Relaxed structures: monolayer SnO on HfSiS

The learned potential PET-MAD placed the sheet on the contact. DFT then relaxed the sheet and the contact's outer planes.

The sheet on a slab of the contact (Hf36O16S36Si36Sn16), relaxed in r2SCAN+rVV10:
140
Lattice="7.5097 7.5097 0 -7.5097 7.5097 0 0 0 34.2091" pbc="T T F"
S 0 2.503 6.987
S -2.503 5.007 6.987
S 2.503 5.007 6.987
S -5.006 7.51 6.987
S 0 7.51 6.987
S 5.006 7.51 6.987
S -2.503 10.013 6.987
S 2.503 10.013 6.987
S 0 12.516 6.987
Hf 0 0 7.977
Hf -2.503 2.503 7.977
Hf 2.503 2.503 7.977
Hf -5.006 5.007 7.977
Hf 0 5.007 7.977
Hf 5.006 5.006 7.977
Hf -2.503 7.51 7.977
Hf 2.503 7.51 7.977
Hf 0 10.013 7.977
Si -1.252 1.252 10.096
Si 1.252 1.252 10.096
Si -3.755 3.755 10.096
Si -1.252 3.755 10.096
Si 1.252 3.755 10.096
Si 3.755 3.755 10.096
Si -6.258 6.258 10.096
Si -3.755 6.258 10.096
Si -1.252 6.258 10.096
Si 1.252 6.258 10.096
Si 3.755 6.258 10.096
Si 6.258 6.258 10.096
Si -3.755 8.761 10.096
Si -1.252 8.761 10.096
Si 1.252 8.761 10.096
Si 3.755 8.761 10.096
Si -1.252 11.265 10.096
Si 1.252 11.265 10.096
Hf 0 2.503 12.246
Hf -2.503 5.007 12.246
Hf 2.503 5.007 12.246
Hf -5.006 7.51 12.246
Hf 0 7.51 12.246
Hf 5.006 7.51 12.246
Hf -2.503 10.013 12.246
Hf 2.503 10.013 12.246
Hf 0 12.516 12.246
S 0 0 13.12
S -2.503 2.503 13.12
S 2.503 2.503 13.12
S -5.006 5.007 13.12
S 0 5.007 13.12
S 5.006 5.006 13.12
S -2.503 7.51 13.12
S 2.503 7.51 13.12
S 0 10.013 13.12
S 0 2.503 15.029
S -2.503 5.007 15.029
S 2.503 5.007 15.029
S -5.006 7.51 15.029
S 0 7.51 15.029
S 5.006 7.51 15.029
S -2.503 10.013 15.029
S 2.503 10.013 15.029
S 0 12.516 15.029
Hf 0 0 15.903
Hf -2.503 2.503 15.903
Hf 2.503 2.503 15.903
Hf -5.006 5.007 15.903
Hf 0 5.007 15.903
Hf 5.006 5.006 15.903
Hf -2.503 7.51 15.903
Hf 2.503 7.51 15.903
Hf 0 10.013 15.903
Si -1.251 1.252 18.052
Si 1.252 1.252 18.053
Si -3.754 3.755 18.053
Si -1.251 3.756 18.052
Si 1.252 3.756 18.053
Si 3.756 3.756 18.053
Si -6.257 6.259 18.052
Si -3.754 6.259 18.052
Si -1.251 6.259 18.05
Si 1.252 6.259 18.052
Si 3.756 6.259 18.052
Si 6.259 6.259 18.05
Si -3.753 8.762 18.053
Si -1.251 8.762 18.052
Si 1.253 8.762 18.053
Si 3.755 8.762 18.053
Si -1.251 11.265 18.052
Si 1.252 11.265 18.053
Hf 0.002 2.504 20.171
Hf -2.5 5.01 20.172
Hf 2.504 5.007 20.171
Hf -5.005 7.511 20.172
Hf -0.001 7.509 20.172
Hf 5.01 7.509 20.172
Hf -2.502 10.014 20.171
Hf 2.505 10.014 20.17
Hf -0.001 12.52 20.172
S -0.007 5.019 21.137
S 5.018 5.018 21.141
S -2.49 7.503 21.137
S 7.502 7.501 21.133
S -2.497 2.503 21.157
S 2.503 2.503 21.176
S -5.007 5.013 21.157
S 2.503 7.507 21.152
S -0.003 10.013 21.152
Sn 0.455 7.967 24.395
Sn 4.394 7.974 24.438
Sn 0.462 11.907 24.434
Sn -3.127 4.385 24.466
Sn 0.588 4.19 24.733
Sn 4.198 4.206 24.699
Sn -3.326 8.106 24.727
Sn 0.599 0.606 24.772
O 2.417 8.039 25.429
O 0.527 9.931 25.427
O 4.311 9.929 25.482
O 2.417 11.823 25.481
O 0.538 6.175 25.707
O 4.278 6.16 25.721
O -1.341 8.055 25.702
O -1.353 11.792 25.715
O -1.342 4.296 25.794
O -3.22 6.175 25.788
O 6.154 8.039 25.798
O 0.527 13.667 25.794
O 2.4 4.287 26.003
O -3.229 9.917 26.001
O 0.52 2.407 26.062
O -5.109 8.037 26.06
Sn 2.402 9.916 26.601
Sn -5.099 6.025 26.948
Sn 6.14 6.141 26.933
Sn -1.322 6.197 26.923
Sn 2.405 6.308 26.878
Sn -1.206 9.92 26.874
Sn -1.491 2.414 26.951
Sn 2.418 2.423 27.219
